Relaxed surfaces of MnPd3 (P4/mmm)

Miller indices refer to the conventional cell with roughly a = 2.8 Å, c = 7.5 Å. A slab's termination, or an adsorbate's site, needn't be the most stable one. Unless it was free, the lattice is the bulk crystal's, which may come from another functional.

A (102) slab (8 Mn and 24 Pd atoms), relaxed in r2SCAN:
32
Lattice="5.5802 0 0 2.7901 9.4232 0 0 0 21.1412" pbc="T T F"
Mn 2.79 7.812 7.124
Mn 5.58 7.812 7.124
Pd 1.395 0.642 7.193
Pd 4.185 0.642 7.193
Pd 4.185 5.504 7.233
Pd 6.975 5.504 7.233
Pd 2.79 3.071 7.289
Pd 5.58 3.071 7.289
Pd 4.185 8.377 9.335
Pd 6.975 8.377 9.335
Mn 2.79 6.096 9.391
Mn 5.58 6.096 9.391
Pd 2.79 1.406 9.491
Pd 5.58 1.406 9.491
Pd 1.395 3.838 9.571
Pd 4.185 3.838 9.571
Pd 4.185 6.747 11.57
Pd 6.975 6.747 11.57
Pd 2.79 9.179 11.65
Pd 5.58 9.179 11.65
Mn 2.79 4.49 11.75
Mn 5.58 4.49 11.75
Pd 1.395 2.208 11.806
Pd 4.185 2.208 11.806
Pd 1.395 0.52 13.948
Pd 4.185 0.52 13.948
Pd 4.185 5.081 13.909
Pd 6.975 5.081 13.909
Pd 2.79 7.514 13.852
Pd 5.58 7.514 13.852
Mn 2.79 2.774 14.018
Mn 5.58 2.774 14.018

A (102) slab with H added as an adsorbate (1 H, 16 Mn and 48 Pd atoms), relaxed in r2SCAN with the first 32 atoms held:
65
Lattice="2.7901 9.4232 0 -11.1603 0 0 0 0 21.1412" pbc="T T F"
Pd -9.765 0.642 5.943
Pd -6.975 0.642 5.943
Pd -4.185 0.642 5.943
Pd -1.395 0.642 5.943
Mn -8.37 7.812 5.874
Mn -5.58 7.812 5.874
Mn -2.79 7.812 5.874
Mn 0 7.812 5.874
Pd -8.37 3.071 6.039
Pd -5.58 3.071 6.039
Pd -2.79 3.071 6.039
Pd 0 3.071 6.039
Pd -6.975 5.504 5.983
Pd -4.185 5.504 5.983
Pd -1.395 5.504 5.983
Pd 1.395 5.504 5.983
Mn -8.37 6.096 8.141
Mn -5.58 6.096 8.141
Mn -2.79 6.096 8.141
Mn 0 6.096 8.141
Pd -6.975 8.377 8.085
Pd -4.185 8.377 8.085
Pd -1.395 8.377 8.085
Pd 1.395 8.377 8.085
Pd -8.37 1.406 8.241
Pd -5.58 1.406 8.241
Pd -2.79 1.406 8.241
Pd 0 1.406 8.241
Pd -9.765 3.838 8.321
Pd -6.975 3.838 8.321
Pd -4.185 3.838 8.321
Pd -1.395 3.838 8.321
Pd 1.393 6.75 10.326
Pd -6.976 6.756 10.329
Pd -4.183 6.752 10.325
Pd -1.395 6.751 10.326
Pd -8.373 9.182 10.409
Pd -5.577 9.183 10.41
Pd -2.788 9.179 10.406
Pd 0 9.178 10.406
Mn -8.372 4.492 10.496
Mn -5.581 4.494 10.496
Mn -2.79 4.492 10.497
Mn -0.002 4.49 10.497
Pd -9.766 2.205 10.562
Pd -6.975 2.211 10.556
Pd -4.185 2.21 10.556
Pd -1.395 2.209 10.557
Pd -8.398 7.485 12.635
Pd -5.554 7.486 12.634
Pd -2.792 7.501 12.607
Pd 0 7.5 12.608
Pd -9.765 0.518 12.706
Pd -6.961 0.524 12.707
Pd -4.183 0.515 12.701
Pd -1.407 0.522 12.707
Pd -6.977 5.052 12.664
Pd -4.182 5.062 12.662
Pd -1.398 5.072 12.663
Pd 1.387 5.059 12.663
Mn -8.366 2.768 12.766
Mn -5.578 2.763 12.766
Mn -2.79 2.762 12.768
Mn -0.008 2.767 12.768
H -6.977 8.22 13.414

A (102) slab with H added as an adsorbate (1 H, 16 Mn and 48 Pd atoms, net moment 0.1 μB), relaxed in r2SCAN with the first 32 atoms held:
65
Lattice="2.7901 9.4232 0 -11.1603 0 0 0 0 21.1412" pbc="T T F"
Pd -9.765 0.642 5.943
Pd -6.975 0.642 5.943
Pd -4.185 0.642 5.943
Pd -1.395 0.642 5.943
Mn -8.37 7.812 5.874
Mn -5.58 7.812 5.874
Mn -2.79 7.812 5.874
Mn 0 7.812 5.874
Pd -8.37 3.071 6.039
Pd -5.58 3.071 6.039
Pd -2.79 3.071 6.039
Pd 0 3.071 6.039
Pd -6.975 5.504 5.983
Pd -4.185 5.504 5.983
Pd -1.395 5.504 5.983
Pd 1.395 5.504 5.983
Mn -8.37 6.096 8.141
Mn -5.58 6.096 8.141
Mn -2.79 6.096 8.141
Mn 0 6.096 8.141
Pd -6.975 8.377 8.085
Pd -4.185 8.377 8.085
Pd -1.395 8.377 8.085
Pd 1.395 8.377 8.085
Pd -8.37 1.406 8.241
Pd -5.58 1.406 8.241
Pd -2.79 1.406 8.241
Pd 0 1.406 8.241
Pd -9.765 3.838 8.321
Pd -6.975 3.838 8.321
Pd -4.185 3.838 8.321
Pd -1.395 3.838 8.321
Pd -6.976 6.751 10.32
Pd -4.185 6.75 10.32
Pd -1.397 6.751 10.322
Pd 1.396 6.752 10.322
Pd -8.367 9.185 10.417
Pd -5.579 9.184 10.409
Pd -2.793 9.185 10.416
Pd 0 9.18 10.406
Mn -8.371 4.494 10.497
Mn -5.58 4.494 10.495
Mn -2.79 4.492 10.497
Mn -0.002 4.494 10.494
Pd -9.765 2.212 10.561
Pd -6.975 2.213 10.56
Pd -4.185 2.209 10.555
Pd -1.394 2.209 10.555
Pd -8.379 7.492 12.605
Pd -5.58 7.485 12.604
Pd -2.782 7.495 12.604
Pd 0 7.502 12.604
Pd -9.791 0.492 12.729
Pd -6.946 0.495 12.729
Pd -4.18 0.518 12.702
Pd -1.398 0.516 12.702
Pd -6.977 5.069 12.658
Pd -4.186 5.073 12.66
Pd -1.396 5.07 12.663
Pd 1.39 5.066 12.661
Mn -8.371 2.783 12.765
Mn -5.57 2.777 12.764
Mn -2.789 2.769 12.764
Mn -0.01 2.774 12.764
H -8.369 0.87 13.64

A (102) slab with O added as an adsorbate (16 Mn, 1 O and 48 Pd atoms), relaxed in r2SCAN with the first 32 atoms held:
65
Lattice="2.7901 9.4232 0 -11.1603 0 0 0 0 21.1412" pbc="T T F"
Pd -9.765 0.642 5.943
Pd -6.975 0.642 5.943
Pd -4.185 0.642 5.943
Pd -1.395 0.642 5.943
Mn -8.37 7.812 5.874
Mn -5.58 7.812 5.874
Mn -2.79 7.812 5.874
Mn 0 7.812 5.874
Pd -8.37 3.071 6.039
Pd -5.58 3.071 6.039
Pd -2.79 3.071 6.039
Pd 0 3.071 6.039
Pd -6.975 5.504 5.983
Pd -4.185 5.504 5.983
Pd -1.395 5.504 5.983
Pd 1.395 5.504 5.983
Mn -8.37 6.096 8.141
Mn -5.58 6.096 8.141
Mn -2.79 6.096 8.141
Mn 0 6.096 8.141
Pd -6.975 8.377 8.085
Pd -4.185 8.377 8.085
Pd -1.395 8.377 8.085
Pd 1.395 8.377 8.085
Pd -8.37 1.406 8.241
Pd -5.58 1.406 8.241
Pd -2.79 1.406 8.241
Pd 0 1.406 8.241
Pd -9.765 3.838 8.321
Pd -6.975 3.838 8.321
Pd -4.185 3.838 8.321
Pd -1.395 3.838 8.321
Pd -6.975 6.75 10.314
Pd -1.395 6.747 10.311
Pd -4.185 6.755 10.315
Pd 1.394 6.753 10.321
Pd -8.37 9.183 10.397
Pd -5.578 9.187 10.394
Pd -2.784 9.186 10.405
Pd -0.006 9.182 10.412
Pd -4.184 2.199 10.547
Mn -8.373 4.495 10.492
Mn -5.577 4.486 10.497
Mn -2.795 4.484 10.498
Mn 0.004 4.493 10.494
Pd -9.765 2.211 10.557
Pd -6.966 2.225 10.576
Pd -1.403 2.22 10.575
Pd -6.987 5.088 12.644
Pd -4.189 5.147 12.629
Pd -1.385 5.086 12.643
Pd -8.369 7.507 12.601
Pd -5.592 7.526 12.596
Pd -2.778 7.52 12.588
Pd 0 7.5 12.596
Pd -9.765 0.528 12.699
Pd -6.995 0.504 12.69
Pd -1.368 0.502 12.693
Pd 1.397 5.072 12.663
Pd -4.178 0.439 12.788
Mn -8.368 2.771 12.771
Mn -5.6 2.802 12.815
Mn -2.766 2.806 12.816
Mn -0.001 2.773 12.77
O -4.183 2.243 13.88

A (102) slab (16 Mn and 48 Pd atoms), relaxed in r2SCAN with the first 32 atoms held:
64
Lattice="2.7901 9.4232 0 -11.1603 0 0 0 0 21.1412" pbc="T T F"
Pd -9.765 0.642 5.943
Pd -6.975 0.642 5.943
Pd -4.185 0.642 5.943
Pd -1.395 0.642 5.943
Mn -8.37 7.812 5.874
Mn -5.58 7.812 5.874
Mn -2.79 7.812 5.874
Mn 0 7.812 5.874
Pd -8.37 3.071 6.039
Pd -5.58 3.071 6.039
Pd -2.79 3.071 6.039
Pd 0 3.071 6.039
Pd -6.975 5.504 5.983
Pd -4.185 5.504 5.983
Pd -1.395 5.504 5.983
Pd 1.395 5.504 5.983
Mn -8.37 6.096 8.141
Mn -5.58 6.096 8.141
Mn -2.79 6.096 8.141
Mn 0 6.096 8.141
Pd -6.975 8.377 8.085
Pd -4.185 8.377 8.085
Pd -1.395 8.377 8.085
Pd 1.395 8.377 8.085
Pd -8.37 1.406 8.241
Pd -5.58 1.406 8.241
Pd -2.79 1.406 8.241
Pd 0 1.406 8.241
Pd -9.765 3.838 8.321
Pd -6.975 3.838 8.321
Pd -4.185 3.838 8.321
Pd -1.395 3.838 8.321
Pd -6.975 6.753 10.322
Pd -4.185 6.752 10.322
Pd -1.395 6.752 10.322
Pd 1.395 6.753 10.322
Pd -8.369 9.183 10.406
Pd -5.579 9.183 10.406
Pd -2.789 9.183 10.406
Pd 0.001 9.183 10.405
Mn -8.37 4.496 10.498
Mn -5.58 4.496 10.499
Mn -2.791 4.495 10.499
Mn 0 4.496 10.498
Pd -9.764 2.212 10.557
Pd -6.974 2.212 10.557
Pd -4.184 2.212 10.558
Pd -1.394 2.212 10.557
Pd -8.37 7.514 12.605
Pd -5.58 7.514 12.605
Pd -2.789 7.514 12.605
Pd 0 7.514 12.604
Pd -9.763 0.527 12.705
Pd -6.972 0.527 12.705
Pd -4.182 0.527 12.701
Pd -1.393 0.526 12.705
Pd -6.977 5.081 12.663
Pd -4.187 5.082 12.663
Pd -1.397 5.081 12.662
Pd 1.394 5.082 12.662
Mn -8.369 2.775 12.768
Mn -5.579 2.776 12.769
Mn -2.789 2.776 12.769
Mn 0.001 2.776 12.768
